Relaxed crystal structures

Ba3I5Cl (Amm2), relaxed in r2SCAN+rVV10:
{"group": "Amm2", "cell": {"a": 5.032, "b": 15.836, "c": 9.034}, "sites": [["Ba", "2b", 0.5, 0, 0.985], ["Ba", "4d", 0, 0.3389, 0.0004], ["I", "2a", 0, 0, 0.2556], ["I", "4d", 0, 0.1304, 0.8699], ["I", "4e", 0.5, 0.2976, 0.7022], ["Cl", "2b", 0.5, 0, 0.5949]]}

Ba3I5Cl (Amm2), relaxed in r2SCAN+rVV10:
{"group": "Amm2", "cell": {"a": 5.123, "b": 15.643, "c": 8.775}, "sites": [["Ba", "2b", 0.5, 0, 0.02], ["Ba", "4d", 0, 0.3426, 0.9714], ["Cl", "2a", 0, 0, 0.2444], ["I", "4d", 0, 0.1272, 0.8635], ["I", "4e", 0.5, 0.2972, 0.6985], ["I", "2b", 0.5, 0, 0.5681]]}

CsBa2I4Cl (I4/mcm), relaxed in r2SCAN+rVV10:
{"group": "I4/mcm", "cell": {"a": 9.176, "c": 15.85}, "sites": [["Cs", "4a", 0, 0, 0.25], ["Ba", "8h", 0.1591, 0.6591, 0], ["I", "16l", 0.1486, 0.6486, 0.3598], ["Cl", "4c", 0, 0, 0]]}

RbBa2I4Cl (I4/mcm), relaxed in r2SCAN+rVV10:
{"group": "I4/mcm", "cell": {"a": 9.07, "c": 15.725}, "sites": [["Rb", "4a", 0, 0, 0.25], ["Ba", "8h", 0.1582, 0.6582, 0], ["I", "16l", 0.1505, 0.6505, 0.3569], ["Cl", "4c", 0, 0, 0]]}

Ba3I5Cl (Imm2), relaxed in r2SCAN+rVV10:
{"group": "Imm2", "cell": {"a": 5.804, "b": 17.011, "c": 8.117}, "sites": [["Ba", "2a", 0, 0, 0.975], ["Ba", "4d", 0, 0.3438, 0.0052], ["Cl", "2b", 0, 0.5, 0.2247], ["I", "2b", 0, 0.5, 0.7175], ["I", "4d", 0, 0.166, 0.2494], ["I", "4d", 0, 0.1683, 0.7477]]}
